Relaxed surfaces of PtSnTe (Pca21)

Miller indices refer to the conventional cell with roughly a = 6.5 Å, b = 6.5 Å, c = 6.5 Å. A slab's termination, or an adsorbate's site, needn't be the most stable one. Unless it was free, the lattice is the bulk crystal's, which may come from another functional.

A (100) slab with O added as an adsorbate (1 O, 8 Pt, 8 Sn and 8 Te atoms), relaxed in RPBE with the first 12 atoms held:
25
Lattice="6.6259 0 0 0 6.6588 0 0 0 25.9554" pbc="T T F"
Te 2.424 2.582 5.847
Sn 1.07 6.112 6.159
Pt 0.03 1.747 6.942
Pt 3.278 4.962 6.911
Te 5.792 4.222 7.381
Sn 4.13 0.82 7.543
Sn 0.861 0.684 9.286
Te 2.425 4.083 9.287
Pt 3.269 1.586 10.07
Pt 6.554 4.936 10.073
Te 5.739 2.423 10.866
Sn 4.105 5.797 10.916
Sn 0.795 5.797 12.521
Te 2.43 2.414 12.602
Pt 6.571 1.585 13.415
Pt 3.235 4.944 13.384
Te 5.725 4.085 14.13
Sn 4.176 0.678 14.221
Sn 0.958 0.674 15.846
Te 2.519 4.288 16.058
Pt 3.364 1.782 16.526
Pt 6.589 4.825 16.504
Sn 4.583 6.289 17.531
O 6.54 1.234 17.642
Te 5.409 2.879 17.887

A (100) slab with O added as an adsorbate (1 O, 8 Pt, 8 Sn and 8 Te atoms), relaxed in RPBE with the first 12 atoms held:
25
Lattice="6.6259 0 0 0 6.6588 0 0 0 25.9554" pbc="T T F"
Te 2.424 2.582 5.847
Sn 1.07 6.112 6.159
Pt 0.03 1.747 6.942
Pt 3.278 4.962 6.911
Te 5.792 4.222 7.381
Sn 4.13 0.82 7.543
Sn 0.861 0.684 9.286
Te 2.425 4.083 9.287
Pt 3.269 1.586 10.07
Pt 6.554 4.936 10.073
Te 5.739 2.423 10.866
Sn 4.105 5.797 10.916
Sn 0.81 5.815 12.535
Te 2.426 2.443 12.593
Pt 6.578 1.599 13.392
Pt 3.251 4.941 13.431
Sn 4.162 0.703 14.178
Te 5.788 4.106 14.163
Sn 0.741 0.796 15.915
Te 2.419 4.155 16.066
Pt 3.298 1.707 16.542
Pt 6.466 4.919 16.561
Sn 4.2 6.076 17.448
Te 5.686 2.517 17.628
O 5.863 5.723 18.494

A (100) slab with CO added as an adsorbate (1 C, 1 O, 8 Pt, 8 Sn and 8 Te atoms), relaxed in RPBE with the first 12 atoms held:
26
Lattice="6.6259 0 0 0 6.6588 0 0 0 25.9554" pbc="T T F"
Te 2.424 2.582 5.847
Sn 1.07 6.112 6.159
Pt 0.03 1.747 6.942
Pt 3.278 4.962 6.911
Te 5.792 4.222 7.381
Sn 4.13 0.82 7.543
Sn 0.861 0.684 9.286
Te 2.425 4.083 9.287
Pt 3.269 1.586 10.07
Pt 6.554 4.936 10.073
Te 5.739 2.423 10.866
Sn 4.105 5.797 10.916
Sn 0.789 5.817 12.539
Te 2.42 2.411 12.574
Pt 6.542 1.611 13.396
Pt 3.231 4.947 13.369
Sn 4.137 0.672 14.209
Te 5.732 4.163 14.241
Sn 0.746 0.89 15.876
Te 2.408 4.199 15.937
Pt 3.269 1.693 16.486
Pt 6.469 5.005 16.739
Te 5.619 2.464 17.622
Sn 3.958 6.04 17.648
C 0.276 5.54 18.497
O 0.568 5.784 19.591

A (100) slab (8 Pt, 8 Sn and 8 Te atoms), relaxed in RPBE with the first 12 atoms held:
24
Lattice="6.6259 0 0 0 6.6588 0 0 0 25.9554" pbc="T T F"
Te 2.424 2.582 5.847
Sn 1.07 6.112 6.159
Pt 0.03 1.747 6.942
Pt 3.278 4.962 6.911
Te 5.792 4.222 7.381
Sn 4.13 0.82 7.543
Sn 0.861 0.684 9.286
Te 2.425 4.083 9.287
Pt 3.269 1.586 10.07
Pt 6.554 4.936 10.073
Te 5.739 2.423 10.866
Sn 4.105 5.797 10.916
Sn 0.792 5.797 12.54
Te 2.424 2.422 12.589
Pt 6.581 1.587 13.389
Pt 3.241 4.937 13.385
Sn 4.172 0.687 14.173
Te 5.738 4.086 14.171
Sn 0.821 0.817 15.915
Te 2.482 4.223 16.075
Pt 3.345 1.745 16.515
Pt 6.593 4.958 16.547
Sn 4.387 6.11 17.305
Te 5.74 2.579 17.611
